Relaxed structures from a DFT study of O at the coincidence interface of Mo(110) with O-terminated α-quartz SiO2(0001)

They can include metastable forms and reference structures, such as a clean host or a free molecule. Learned potentials proposed many of the starting structures, and made any amorphous part.

A periodic cell (Mo101O73Si30), relaxed in r2SCAN with the first 35 atoms held:
204
Lattice="-5.4572 7.7176 0 -11.8239 -5.1451 0 0.0711 -0.8247 23.7967" pbc="T T T"
Mo -11.497 -1.322 0.016
Mo -6.066 6.372 0.036
Mo -10.755 -3.882 0.142
Mo -14.227 -1.244 0.085
Mo -3.311 -1.147 0.101
Mo -9.755 1.146 0.109
Mo -10.728 4.047 0.104
Mo -8.928 -1.288 0.152
Mo -15.163 1.236 0.177
Mo -4.249 1.394 0.173
Mo -5.194 3.97 0.153
Si -12.531 -2.792 21.05
Si -7.523 -2.19 21.165
Si -2.848 -1.933 21.163
Si -14.877 1.474 21.179
Si -10.098 1.715 21.177
Si -5.642 1.717 21.191
O -11.284 -2.181 21.86
O -13.486 1.748 22.001
O -7.02 1.66 22.048
O -8.462 -3.113 22.134
O -4.182 -2.129 22.053
O -1.855 1.932 22.136
O -6.837 -1.115 22.19
O -10.925 0.724 22.181
O -9.459 2.805 22.216
O -1.784 -1.354 22.317
O -4.506 1.902 22.337
O -16.039 1.476 22.351
Mo -13.236 3.101 23.634
Mo -7.103 0.399 23.694
Mo -1.542 0.508 23.728
Mo -12.432 0.595 23.664
Mo -7.851 2.904 23.659
Mo -5.852 -2.061 23.792
Mo -11.586 2.616 2.144
Mo -11.579 -5.108 2.209
Mo -9.724 -2.57 2.227
Mo -13.32 0.011 2.23
Mo -10.666 0.041 2.244
Mo -7.889 -0.011 2.248
Mo -5.201 0.033 2.211
Mo -14.249 2.58 2.2
Mo -8.793 2.586 2.157
Mo -6.119 2.611 2.204
Mo -3.337 2.59 2.226
Mo -9.713 5.153 2.215
Mo -7.017 5.178 2.212
Mo -12.47 -2.546 2.255
Mo -7.02 -2.517 2.253
Mo -2.426 0.022 2.284
Mo -4.252 5.168 2.264
Mo -9.738 1.31 4.437
Mo -10.617 3.868 4.436
Mo -7.913 3.87 4.447
Mo -10.629 -3.847 4.469
Mo -14.268 -1.265 4.485
Mo -11.539 -1.288 4.483
Mo -8.833 -1.251 4.465
Mo -6.076 -1.28 4.451
Mo -3.365 -1.264 4.463
Mo -15.181 1.312 4.459
Mo -12.448 1.309 4.459
Mo -7.002 1.303 4.455
Mo -4.269 1.301 4.471
Mo -1.538 1.303 4.466
Mo -13.353 3.881 4.456
Mo -5.178 3.864 4.463
Mo -6.083 6.432 4.479
Mo -11.544 -5.116 6.691
Mo -12.449 -2.557 6.701
Mo -9.722 -2.557 6.707
Mo -7.001 -2.564 6.658
Mo -13.361 0 6.683
Mo -10.644 0.018 6.695
Mo -7.904 0.002 6.672
Mo -5.17 0.014 6.688
Mo -2.434 0.01 6.7
Mo -14.282 2.584 6.681
Mo -11.55 2.582 6.683
Mo -8.812 2.584 6.684
Mo -6.086 2.587 6.671
Mo -3.347 2.581 6.687
Mo -9.723 5.149 6.685
Mo -4.259 5.143 6.704
Mo -6.993 5.156 6.675
Mo -10.635 -3.829 8.928
Mo -14.275 -1.294 8.943
Mo -6.076 -1.299 8.915
Mo -3.321 -1.306 8.927
Mo -8.862 -1.244 8.904
Mo -15.185 1.299 8.899
Mo -12.459 1.296 8.871
Mo -9.715 1.292 8.927
Mo -7.002 1.31 8.918
Mo -4.223 1.27 8.906
Mo -13.383 3.863 8.936
Mo -10.64 3.871 8.908
Mo -7.924 3.869 8.948
Mo -5.175 3.898 8.911
Mo -6.085 6.434 8.883
Mo -11.557 -1.268 9.021
Mo -1.517 1.3 9.002
Mo -5.133 -0.033 10.924
Mo -11.567 2.496 10.944
Mo -11.508 -5.148 11.014
Mo -13.414 0.09 11.041
Mo -6.967 5.233 11.048
Mo -7.12 -2.423 11.069
Mo -7.849 0.015 11.085
Mo -5.994 2.48 11.074
Mo -14.259 2.576 11.127
Mo -4.32 5.147 11.133
Mo -9.591 -2.432 11.214
Mo -2.292 0.045 11.178
Mo -3.533 2.539 11.192
Mo -8.995 2.681 11.151
Mo -10.787 -0.002 11.251
Mo -9.849 4.989 11.27
O -6.385 0.853 12.219
O -10.198 -4.089 12.471
O -14.687 -0.96 12.483
O -4.033 -0.91 12.522
O -7.325 3.378 12.468
O -9.016 0.877 12.627
O -12.739 2.742 12.693
O -5.926 -2.762 12.824
O -0.64 0.195 12.819
O -3.036 1.357 12.832
O -5.696 5.247 12.823
O -10.177 -1.358 12.905
O -12.432 0.015 12.855
Si -11.163 -4.655 13.739
Si -13.581 -0.74 13.716
Si -3.66 0.146 13.722
Si -11.976 3.732 13.731
Si -6.437 4.09 13.667
Si -9.346 -0.252 13.777
O -13.055 -2.128 14.294
O -15.707 1.856 14.285
O -5.38 3.063 14.301
O -8.039 -0.874 14.496
O -10.79 2.974 14.544
O -2.561 -0.558 14.669
O -4.869 0.556 14.704
O -7.607 -3.444 14.803
O -7.416 4.605 14.825
O -10.261 0.41 14.921
O -14.215 -0.03 15.013
O -11.502 -3.887 15.12
Si -5.409 1.893 15.417
Si -7.828 -2.053 15.593
Si -15.229 1.074 15.605
Si -8.037 5.86 15.618
Si -12.522 -2.758 15.672
Si -10.552 1.816 15.653
O -4.069 -2.279 16.037
O -6.894 1.672 15.977
O -4.703 5.57 16.329
O -9.138 -2.169 16.501
O -6.568 -1.765 16.54
O -11.871 1.61 16.525
O -11.707 -1.742 16.629
O -1.924 1.835 16.568
O -9.331 2.192 16.637
O -4.487 2.356 16.644
O -14.439 1.953 16.71
O -7.181 6.214 16.929
Si -5.133 -1.996 17.212
Si -7.87 1.889 17.24
Si -10.358 -1.895 17.508
Si -3.139 2.354 17.511
Si -5.689 6.073 17.517
Si -13.067 1.836 17.563
O -4.737 -0.637 17.975
O -11.532 -5.384 18.061
O -14.746 -1.296 18.072
O -7.805 0.543 18.139
O -7.438 3.145 18.16
O -10.562 4.478 18.245
O -10.13 -0.547 18.374
O -12.824 3.207 18.389
O -10.434 -3.114 18.543
O -13.094 0.611 18.609
O -3.306 1.386 18.784
O -5.748 5.057 18.757
Si -10.949 -4.457 19.233
Si -8.792 -0.168 19.209
Si -13.926 -0.595 19.277
Si -4.102 0.075 19.266
Si -11.536 3.67 19.257
Si -6.675 3.896 19.367
O -8.216 -1.514 19.873
O -10.869 2.366 19.919
O -12.988 -1.703 19.95
O -3.013 -0.848 19.996
O -15.185 2.582 20.048
O -5.656 2.945 20.157
O -12.141 -4.153 20.269
O -5.303 0.412 20.299
O -14.872 0.031 20.436
O -8.983 0.835 20.436
O -7.747 4.453 20.444
O -6.391 -3.111 20.51

A periodic cell (Mo101O73Si30), relaxed in r2SCAN with the first 35 atoms held:
204
Lattice="-5.4572 7.7176 0 -11.8239 -5.1451 0 0.0711 -0.8247 23.7967" pbc="T T T"
Mo -11.497 -1.322 0.016
Mo -6.066 6.372 0.036
Mo -10.755 -3.882 0.142
Mo -14.227 -1.244 0.085
Mo -3.311 -1.147 0.101
Mo -9.755 1.146 0.109
Mo -10.728 4.047 0.104
Mo -8.928 -1.288 0.152
Mo -15.163 1.236 0.177
Mo -4.249 1.394 0.173
Mo -5.194 3.97 0.153
Si -12.531 -2.792 21.05
Si -7.523 -2.19 21.165
Si -2.848 -1.933 21.163
Si -14.877 1.474 21.179
Si -10.098 1.715 21.177
Si -5.642 1.717 21.191
O -11.284 -2.181 21.86
O -13.486 1.748 22.001
O -7.02 1.66 22.048
O -8.462 -3.113 22.134
O -4.182 -2.129 22.053
O -1.855 1.932 22.136
O -6.837 -1.115 22.19
O -10.925 0.724 22.181
O -9.459 2.805 22.216
O -1.784 -1.354 22.317
O -4.506 1.902 22.337
O -16.039 1.476 22.351
Mo -13.236 3.101 23.634
Mo -7.103 0.399 23.694
Mo -1.542 0.508 23.728
Mo -12.432 0.595 23.664
Mo -7.851 2.904 23.659
Mo -5.852 -2.061 23.792
Mo -11.587 2.623 2.143
Mo -11.584 -5.102 2.206
Mo -9.725 -2.562 2.224
Mo -7.02 -2.506 2.249
Mo -13.323 0.017 2.226
Mo -10.667 0.05 2.243
Mo -7.891 -0.001 2.248
Mo -5.204 0.042 2.207
Mo -14.248 2.592 2.198
Mo -8.796 2.597 2.154
Mo -6.12 2.621 2.206
Mo -3.34 2.598 2.223
Mo -9.715 5.163 2.214
Mo -7.019 5.185 2.21
Mo -12.467 -2.539 2.255
Mo -2.428 0.033 2.282
Mo -4.253 5.182 2.261
Mo -9.743 1.33 4.435
Mo -7.009 1.32 4.446
Mo -13.358 3.893 4.447
Mo -10.622 3.889 4.432
Mo -7.918 3.892 4.445
Mo -10.63 -3.829 4.475
Mo -11.546 -1.268 4.473
Mo -6.082 -1.263 4.45
Mo -14.267 -1.242 4.475
Mo -8.836 -1.235 4.461
Mo -3.369 -1.246 4.461
Mo -15.185 1.324 4.455
Mo -12.448 1.33 4.46
Mo -4.27 1.32 4.472
Mo -1.546 1.324 4.464
Mo -5.185 3.88 4.464
Mo -6.085 6.453 4.472
Mo -11.546 -5.09 6.681
Mo -12.453 -2.531 6.696
Mo -9.731 -2.537 6.68
Mo -7.004 -2.536 6.661
Mo -13.362 0.022 6.679
Mo -10.646 0.041 6.692
Mo -7.913 0.037 6.667
Mo -5.185 0.049 6.674
Mo -2.435 0.033 6.692
Mo -14.275 2.619 6.691
Mo -11.555 2.615 6.67
Mo -8.821 2.619 6.676
Mo -6.091 2.62 6.665
Mo -3.361 2.607 6.699
Mo -9.735 5.182 6.688
Mo -6.997 5.19 6.682
Mo -4.258 5.183 6.687
Mo -10.622 -3.797 8.926
Mo -14.271 -1.256 8.935
Mo -6.086 -1.255 8.915
Mo -8.865 -1.234 8.903
Mo -3.379 -1.241 8.926
Mo -15.176 1.332 8.893
Mo -12.452 1.334 8.883
Mo -9.744 1.347 8.897
Mo -7.011 1.346 8.897
Mo -4.21 1.3 8.874
Mo -13.367 3.883 8.923
Mo -10.629 3.896 8.94
Mo -7.916 3.908 8.919
Mo -5.16 3.917 8.924
Mo -6.082 6.477 8.869
Mo -11.567 -1.247 9.002
Mo -1.523 1.336 8.998
Mo -7.982 0.069 10.912
Mo -6.99 5.311 10.932
Mo -11.48 -5.128 11.017
Mo -5.189 0.04 11.038
Mo -13.419 0.086 11.034
Mo -11.55 2.497 10.96
Mo -5.948 2.469 11.014
Mo -7.092 -2.387 11.132
Mo -14.206 2.633 11.145
Mo -4.259 5.222 11.115
Mo -9.548 -2.488 11.221
Mo -10.771 0.005 11.199
Mo -2.289 0.066 11.188
Mo -3.508 2.506 11.2
Mo -9.646 4.952 11.226
Mo -8.736 2.772 11.289
O -6.653 -0.697 12.181
O -10.212 -4.12 12.505
O -14.693 -0.962 12.485
O -3.996 -0.881 12.531
O -9.039 0.867 12.586
O -5.788 5.028 12.647
O -7.151 2.79 12.737
O -11.241 4.668 12.683
O -12.397 -0.086 12.81
O -0.642 0.099 12.824
O -12.741 2.591 12.772
O -10.103 -1.385 12.875
O -2.95 1.375 12.851
Si -13.558 -0.775 13.704
Si -3.634 0.186 13.726
Si -11.942 3.629 13.728
Si -6.441 3.94 13.653
Si -11.179 -4.716 13.75
Si -9.328 -0.25 13.76
O -13.066 -2.163 14.313
O -15.772 1.76 14.291
O -5.266 3.24 14.506
O -8.044 -0.824 14.553
O -4.903 0.654 14.601
O -10.768 2.937 14.599
O -7.542 -3.389 14.73
O -2.591 -0.511 14.731
O -7.494 4.621 14.658
O -10.285 0.38 14.89
O -14.14 -0.014 14.996
O -11.498 -3.927 15.12
Si -5.363 1.94 15.459
Si -7.791 -2.043 15.586
Si -15.19 1.043 15.608
Si -8.027 5.831 15.57
Si -12.494 -2.78 15.681
Si -10.535 1.76 15.681
O -4.044 -2.303 16.047
O -6.859 1.713 15.987
O -4.602 5.512 16.403
O -9.085 -2.242 16.508
O -6.534 -1.757 16.539
O -11.65 -1.752 16.596
O -11.842 1.56 16.569
O -1.863 1.82 16.622
O -14.402 1.981 16.669
O -9.309 2.128 16.656
O -4.441 2.232 16.728
O -7.109 6.117 16.854
Si -5.103 -1.991 17.217
Si -7.837 1.885 17.254
Si -10.313 -1.918 17.49
Si -5.649 6.041 17.519
Si -13.058 1.841 17.566
Si -3.083 2.322 17.564
O -11.541 -5.389 18.048
O -4.698 -0.624 17.965
O -14.73 -1.311 18.089
O -7.747 0.546 18.163
O -7.44 3.157 18.168
O -10.08 -0.555 18.332
O -10.544 4.493 18.264
O -12.808 3.22 18.377
O -10.435 -3.117 18.544
O -13.125 0.631 18.627
O -5.749 5.07 18.792
O -3.242 1.378 18.855
Si -10.956 -4.464 19.224
Si -8.767 -0.167 19.202
Si -13.928 -0.592 19.293
Si -4.086 0.075 19.275
Si -11.526 3.676 19.259
Si -6.676 3.899 19.38
O -8.209 -1.517 19.872
O -10.868 2.367 19.919
O -12.973 -1.689 19.96
O -3.006 -0.872 19.984
O -15.192 2.571 20.039
O -5.652 2.938 20.153
O -12.144 -4.152 20.265
O -5.292 0.408 20.303
O -8.989 0.83 20.429
O -6.391 -3.115 20.518
O -14.878 0.022 20.454
O -7.743 4.44 20.468

A periodic cell (Mo101O73Si30), relaxed in r2SCAN with the first 35 atoms held:
204
Lattice="-5.4572 7.7176 0 -11.8239 -5.1451 0 0.0711 -0.8247 23.7967" pbc="T T T"
Mo -11.497 -1.322 0.016
Mo -6.066 6.372 0.036
Mo -10.755 -3.882 0.142
Mo -14.227 -1.244 0.085
Mo -3.311 -1.147 0.101
Mo -9.755 1.146 0.109
Mo -10.728 4.047 0.104
Mo -8.928 -1.288 0.152
Mo -15.163 1.236 0.177
Mo -4.249 1.394 0.173
Mo -5.194 3.97 0.153
Si -12.531 -2.792 21.05
Si -7.523 -2.19 21.165
Si -2.848 -1.933 21.163
Si -14.877 1.474 21.179
Si -10.098 1.715 21.177
Si -5.642 1.717 21.191
O -11.284 -2.181 21.86
O -13.486 1.748 22.001
O -7.02 1.66 22.048
O -8.462 -3.113 22.134
O -4.182 -2.129 22.053
O -1.855 1.932 22.136
O -6.837 -1.115 22.19
O -10.925 0.724 22.181
O -9.459 2.805 22.216
O -1.784 -1.354 22.317
O -4.506 1.902 22.337
O -16.039 1.476 22.351
Mo -13.236 3.101 23.634
Mo -7.103 0.399 23.694
Mo -1.542 0.508 23.728
Mo -12.432 0.595 23.664
Mo -7.851 2.904 23.659
Mo -5.852 -2.061 23.792
Mo -11.59 2.62 2.142
Mo -11.586 -5.105 2.21
Mo -9.73 -2.567 2.226
Mo -7.024 -2.511 2.25
Mo -13.327 0.013 2.231
Mo -10.671 0.046 2.243
Mo -7.895 -0.005 2.249
Mo -5.206 0.037 2.209
Mo -14.251 2.586 2.2
Mo -8.798 2.592 2.156
Mo -6.124 2.618 2.206
Mo -3.342 2.593 2.228
Mo -9.718 5.158 2.216
Mo -7.021 5.182 2.212
Mo -12.473 -2.542 2.255
Mo -2.431 0.029 2.285
Mo -4.257 5.175 2.265
Mo -6.088 -1.272 4.45
Mo -9.754 1.323 4.437
Mo -13.364 3.884 4.448
Mo -10.631 3.879 4.433
Mo -10.638 -3.835 4.47
Mo -14.277 -1.253 4.482
Mo -11.554 -1.279 4.48
Mo -3.374 -1.255 4.464
Mo -8.843 -1.241 4.461
Mo -15.193 1.318 4.463
Mo -12.456 1.317 4.46
Mo -7.014 1.316 4.451
Mo -4.283 1.314 4.474
Mo -1.551 1.311 4.471
Mo -7.923 3.882 4.453
Mo -5.192 3.876 4.468
Mo -6.092 6.444 4.481
Mo -11.565 -5.109 6.696
Mo -9.742 -2.554 6.694
Mo -7.018 -2.552 6.661
Mo -12.462 -2.544 6.7
Mo -13.376 0.01 6.684
Mo -10.658 0.03 6.698
Mo -7.93 0.024 6.66
Mo -5.189 0.036 6.677
Mo -2.453 0.029 6.696
Mo -14.293 2.594 6.684
Mo -11.568 2.6 6.682
Mo -8.836 2.604 6.676
Mo -6.11 2.608 6.687
Mo -3.369 2.598 6.702
Mo -9.736 5.164 6.689
Mo -7.012 5.173 6.691
Mo -4.273 5.16 6.698
Mo -10.633 -3.817 8.929
Mo -14.295 -1.279 8.945
Mo -6.12 -1.275 8.859
Mo -3.365 -1.259 8.934
Mo -8.879 -1.237 8.901
Mo -15.196 1.315 8.896
Mo -12.47 1.31 8.884
Mo -9.733 1.306 8.92
Mo -4.242 1.28 8.898
Mo -7.051 1.35 8.895
Mo -13.391 3.874 8.934
Mo -10.642 3.865 8.936
Mo -5.188 3.91 8.942
Mo -6.095 6.459 8.872
Mo -11.585 -1.264 9.014
Mo -1.537 1.315 9.016
Mo -7.943 3.893 8.987
Mo -7.904 -0.003 10.949
Mo -5.261 0.037 10.932
Mo -11.555 2.476 10.938
Mo -11.508 -5.158 11.032
Mo -13.43 0.079 11.042
Mo -7.122 -2.437 11.057
Mo -5.981 2.434 11.054
Mo -14.232 2.591 11.146
Mo -9.848 5.151 11.138
Mo -4.316 5.177 11.144
Mo -7.035 5.297 11.079
Mo -9.595 -2.485 11.212
Mo -10.814 -0.015 11.21
Mo -2.244 0.068 11.186
Mo -3.522 2.52 11.21
Mo -8.706 2.742 11.373
O -8.455 4.47 12.345
O -10.205 -4.117 12.505
O -14.701 -0.973 12.497
O -4.262 -0.804 12.5
O -8.971 0.812 12.55
O -5.959 -2.861 12.745
O -12.752 2.648 12.729
O -5.772 4.96 12.725
O -12.427 -0.038 12.838
O -2.97 1.323 12.832
O -6.996 2.592 12.845
O -10.162 -1.381 12.875
O -0.624 0.098 12.851
Si -13.57 -0.776 13.716
Si -9.308 -0.286 13.733
Si -3.673 0.133 13.701
Si -11.979 3.675 13.719
Si -6.384 3.833 13.732
Si -11.156 -4.712 13.764
O -13.04 -2.167 14.291
O -15.73 1.774 14.297
O -7.998 -0.904 14.456
O -2.595 -0.715 14.538
O -10.766 2.948 14.52
O -5.145 3.177 14.545
O -4.814 0.6 14.734
O -7.571 -3.463 14.811
O -7.365 4.459 14.848
O -10.207 0.4 14.874
O -14.162 -0.053 15.024
O -11.493 -3.93 15.136
Si -5.323 1.908 15.525
Si -7.781 -2.059 15.582
Si -15.194 1.032 15.621
Si -10.516 1.792 15.628
Si -8.002 5.752 15.553
Si -12.503 -2.784 15.674
O -6.847 1.685 15.985
O -9.482 5.379 16.053
O -4.627 5.525 16.397
O -9.091 -2.155 16.496
O -6.514 -1.751 16.516
O -11.83 1.569 16.51
O -11.674 -1.762 16.61
O -1.909 1.822 16.575
O -9.302 2.175 16.616
O -14.394 1.958 16.683
O -4.489 2.23 16.848
O -7.124 6.215 16.823
Si -5.084 -1.983 17.209
Si -7.844 1.889 17.235
Si -10.325 -1.903 17.494
Si -13.026 1.835 17.541
Si -5.676 6.066 17.506
Si -3.077 2.324 17.586
O -4.677 -0.608 17.948
O -11.534 -5.382 18.053
O -14.698 -1.304 18.083
O -7.788 0.545 18.14
O -7.449 3.146 18.169
O -12.778 3.216 18.349
O -10.536 4.52 18.279
O -10.113 -0.553 18.362
O -10.406 -3.124 18.526
O -13.076 0.63 18.613
O -5.789 5.08 18.768
O -3.188 1.374 18.88
Si -10.942 -4.458 19.222
Si -8.781 -0.166 19.204
Si -13.898 -0.578 19.284
Si -4.069 0.082 19.268
Si -11.517 3.681 19.255
Si -6.685 3.897 19.376
O -8.205 -1.512 19.87
O -10.857 2.371 19.914
O -12.96 -1.68 19.965
O -3.006 -0.881 19.98
O -15.183 2.581 20.046
O -5.655 2.946 20.157
O -12.133 -4.143 20.258
O -5.283 0.419 20.29
O -14.864 0.034 20.433
O -8.985 0.83 20.436
O -6.4 -3.126 20.52
O -7.748 4.435 20.473

A periodic cell (Mo101O73Si30), relaxed in r2SCAN with the first 35 atoms held:
204
Lattice="-5.4572 7.7176 0 -11.8239 -5.1451 0 0.0711 -0.8247 23.7967" pbc="T T T"
Mo -11.497 -1.322 0.016
Mo -6.066 6.372 0.036
Mo -10.755 -3.882 0.142
Mo -14.227 -1.244 0.085
Mo -3.311 -1.147 0.101
Mo -9.755 1.146 0.109
Mo -10.728 4.047 0.104
Mo -8.928 -1.288 0.152
Mo -15.163 1.236 0.177
Mo -4.249 1.394 0.173
Mo -5.194 3.97 0.153
Si -12.531 -2.792 21.05
Si -7.523 -2.19 21.165
Si -2.848 -1.933 21.163
Si -14.877 1.474 21.179
Si -10.098 1.715 21.177
Si -5.642 1.717 21.191
O -11.284 -2.181 21.86
O -13.486 1.748 22.001
O -7.02 1.66 22.048
O -8.462 -3.113 22.134
O -4.182 -2.129 22.053
O -1.855 1.932 22.136
O -6.837 -1.115 22.19
O -10.925 0.724 22.181
O -9.459 2.805 22.216
O -1.784 -1.354 22.317
O -4.506 1.902 22.337
O -16.039 1.476 22.351
Mo -13.236 3.101 23.634
Mo -7.103 0.399 23.694
Mo -1.542 0.508 23.728
Mo -12.432 0.595 23.664
Mo -7.851 2.904 23.659
Mo -5.852 -2.061 23.792
Mo -11.582 2.62 2.142
Mo -11.575 -5.104 2.208
Mo -9.72 -2.564 2.226
Mo -7.014 -2.511 2.25
Mo -13.317 0.015 2.229
Mo -10.662 0.044 2.245
Mo -7.885 -0.005 2.246
Mo -5.197 0.038 2.207
Mo -14.244 2.588 2.199
Mo -8.792 2.592 2.154
Mo -6.115 2.617 2.203
Mo -3.331 2.596 2.223
Mo -9.71 5.157 2.212
Mo -7.015 5.182 2.207
Mo -12.463 -2.543 2.253
Mo -2.421 0.029 2.28
Mo -4.248 5.176 2.262
Mo -6.072 -1.275 4.447
Mo -9.735 1.321 4.434
Mo -6.999 1.313 4.445
Mo -10.614 3.878 4.437
Mo -7.906 3.881 4.439
Mo -10.621 -3.837 4.471
Mo -14.261 -1.254 4.474
Mo -11.534 -1.273 4.482
Mo -3.355 -1.256 4.456
Mo -8.823 -1.246 4.463
Mo -15.171 1.319 4.459
Mo -12.441 1.319 4.463
Mo -4.262 1.31 4.465
Mo -1.531 1.316 4.462
Mo -13.346 3.883 4.452
Mo -5.173 3.875 4.456
Mo -6.076 6.445 4.472
Mo -11.531 -5.096 6.681
Mo -6.984 -2.552 6.672
Mo -12.44 -2.54 6.695
Mo -9.714 -2.55 6.698
Mo -13.344 0.021 6.688
Mo -10.627 0.028 6.692
Mo -7.9 0.017 6.659
Mo -5.159 0.028 6.662
Mo -2.42 0.026 6.691
Mo -14.267 2.607 6.686
Mo -11.536 2.601 6.685
Mo -8.811 2.606 6.677
Mo -6.075 2.608 6.662
Mo -3.34 2.601 6.686
Mo -9.71 5.166 6.675
Mo -6.98 5.174 6.673
Mo -4.246 5.174 6.686
Mo -6.973 1.325 8.84
Mo -10.61 -3.805 8.928
Mo -14.273 -1.269 8.934
Mo -6.043 -1.298 8.892
Mo -3.352 -1.255 8.908
Mo -8.84 -1.233 8.9
Mo -15.171 1.318 8.891
Mo -12.448 1.315 8.87
Mo -9.728 1.309 8.924
Mo -4.205 1.285 8.879
Mo -13.352 3.866 8.948
Mo -7.91 3.909 8.933
Mo -5.156 3.905 8.913
Mo -6.07 6.464 8.875
Mo -11.552 -1.251 9.021
Mo -1.5 1.327 8.994
Mo -10.61 3.879 8.972
Mo -7.83 0.008 10.931
Mo -5.194 0.044 10.93
Mo -6.985 5.321 10.94
Mo -11.479 -5.113 11.023
Mo -13.408 0.112 11.045
Mo -5.967 2.484 10.992
Mo -7.107 -2.391 11.092
Mo -11.519 2.487 11.078
Mo -8.725 2.575 11.1
Mo -4.302 5.197 11.124
Mo -9.569 -2.458 11.221
Mo -10.84 -0.014 11.218
Mo -2.254 0.074 11.163
Mo -3.511 2.548 11.182
Mo -14.214 2.609 11.155
Mo -9.858 5.02 11.36
O -10.076 3.305 12.32
O -10.186 -4.088 12.503
O -14.697 -0.956 12.483
O -4.101 -0.83 12.483
O -8.807 0.83 12.536
O -7.151 2.983 12.618
O -5.763 5.168 12.706
O -0.624 0.172 12.834
O -2.968 1.382 12.808
O -12.761 2.776 12.759
O -6.13 -2.58 12.913
O -10.132 -1.303 12.87
O -12.435 -0.012 12.852
Si -6.44 4.036 13.637
Si -13.584 -0.757 13.715
Si -9.314 -0.168 13.727
Si -3.692 0.22 13.683
Si -11.155 -4.662 13.76
Si -12.103 3.854 13.8
O -13.068 -2.144 14.308
O -15.751 1.812 14.302
O -5.308 3.265 14.487
O -8.09 -0.755 14.594
O -4.962 0.691 14.553
O -2.655 -0.493 14.679
O -10.295 0.628 14.716
O -7.517 4.658 14.656
O -7.843 -3.353 14.776
O -11 3.193 14.788
O -14.19 -0.029 15.011
O -11.471 -3.866 15.131
Si -5.405 1.967 15.439
Si -7.894 -1.986 15.631
Si -15.211 1.059 15.614
Si -8.058 5.872 15.554
Si -12.506 -2.751 15.685
Si -10.604 1.897 15.658
O -4.06 -2.272 16.05
O -6.891 1.731 15.988
O -4.641 5.534 16.383
O -6.561 -1.796 16.499
O -9.138 -2.06 16.622
O -11.711 -1.703 16.627
O -11.838 1.48 16.589
O -1.879 1.822 16.607
O -9.345 2.212 16.614
O -14.407 1.967 16.685
O -4.454 2.236 16.691
O -7.134 6.188 16.827
Si -5.139 -1.999 17.204
Si -7.899 1.893 17.235
Si -3.106 2.315 17.545
Si -5.684 6.054 17.504
Si -10.407 -1.855 17.57
Si -13.058 1.813 17.569
O -4.764 -0.631 17.971
O -11.554 -5.398 18.065
O -14.76 -1.324 18.094
O -7.864 0.523 18.102
O -7.479 3.122 18.196
O -10.559 4.486 18.251
O -12.805 3.199 18.368
O -10.207 -0.532 18.479
O -10.488 -3.114 18.553
O -13.146 0.618 18.643
O -3.268 1.355 18.823
O -5.794 5.053 18.752
Si -10.971 -4.471 19.237
Si -8.815 -0.163 19.224
Si -13.952 -0.606 19.297
Si -4.111 0.059 19.265
Si -11.532 3.668 19.252
Si -6.695 3.883 19.379
O -8.218 -1.507 19.877
O -10.866 2.364 19.917
O -12.992 -1.704 19.954
O -3.026 -0.887 19.971
O -15.193 2.573 20.04
O -5.653 2.939 20.151
O -12.152 -4.167 20.287
O -5.302 0.406 20.305
O -8.961 0.853 20.447
O -6.4 -3.118 20.507
O -14.893 0.016 20.462
O -7.743 4.436 20.479
